Relaxed structures from a DFT study of a free-standing 0.75 nm thick (110) film of CoSi2 (Fm-3m); 4 atomic layers, with 5 F atoms/nm² adsorbed in an ordered layer on the top face

They can include metastable forms, forms that only their symmetry keeps from distorting, and reference structures, such as a clean host or a free molecule. Many lattices were held, and may come from another functional.

A film (4 Co, 1 F and 8 Si atoms), relaxed in PBEsol:
13
Lattice="3.757 0 0 0 5.3132 0 0 0 20.6" pbc="T T F"
Co 2.014 2.564 7.32
Si 0.135 1.257 7.387
Si 0.135 3.87 7.41
Si 2.017 1.259 9.198
Si 2.017 3.893 9.197
Co 0.138 5.229 9.221
Si 0.144 1.299 11.045
Co 2.022 2.592 11.111
Si 0.143 3.921 11.13
Co 0.146 0.046 12.869
Si 2.023 1.224 12.921
Si 2.024 4.026 12.872
F 2.025 3.36 14.391

A film (4 Co, 1 F and 8 Si atoms), relaxed in PBEsol:
13
Lattice="3.757 0 0 0 5.3132 0 0 0 20.6" pbc="T T F"
Co 1.884 2.665 7.41
Si 0.007 1.306 7.479
Si 0.006 4.022 7.479
Si 1.883 1.341 9.275
Si 1.882 3.98 9.28
Co 0.003 0.006 9.362
Co 1.878 2.655 11.179
Si 3.755 1.289 11.26
Si 3.755 4.023 11.252
Si 1.87 1.352 13.031
Si 1.87 3.957 13.028
Co 3.753 5.306 13.294
F 3.707 5.294 15.073

A film (4 Co, 1 F and 8 Si atoms), relaxed in r2SCAN:
13
Lattice="3.757 0 0 0 5.3132 0 0 0 20.6" pbc="T T F"
Co 2.019 2.682 7.391
Si 0.141 1.379 7.497
Si 0.141 3.983 7.471
Co 0.141 0.016 9.293
Si 2.019 1.353 9.273
Si 2.019 3.987 9.27
Si 0.141 3.96 11.125
Si 0.141 1.334 11.201
Co 2.019 2.661 11.185
Si 2.019 1.232 12.94
Co 0.141 5.215 12.945
Si 2.019 4.05 12.965
F 2.019 1.802 14.478

A film (4 Co, 1 F and 8 Si atoms), relaxed in PBEsol:
13
Lattice="3.757 0 0 0 5.3132 0 0 0 20.6" pbc="T T F"
Co 1.878 2.689 7.438
Si 3.756 1.373 7.526
Si 3.756 4.006 7.526
Si 1.878 1.367 9.311
Si 1.878 4.012 9.311
Co 3.756 0.033 9.371
Si 3.756 1.391 11.236
Co 1.878 2.689 11.195
Si 3.756 3.987 11.236
Co 3.756 0.033 13.03
Si 1.878 1.315 13.023
Si 1.878 4.064 13.023
F 1.878 2.689 14.306

A film (4 Co, 1 F and 8 Si atoms), relaxed in r2SCAN:
13
Lattice="3.757 0 0 0 5.3132 0 0 0 20.6" pbc="T T F"
Co 1.878 2.689 7.437
Si 3.756 1.363 7.524
Si 3.756 4.016 7.524
Si 1.878 1.366 9.307
Si 1.878 4.013 9.307
Co 3.756 0.033 9.378
Si 3.756 1.39 11.244
Co 1.878 2.689 11.196
Si 3.756 3.988 11.244
Co 3.756 0.033 13.039
Si 1.878 1.315 13.022
Si 1.878 4.063 13.022
F 1.878 2.689 14.286
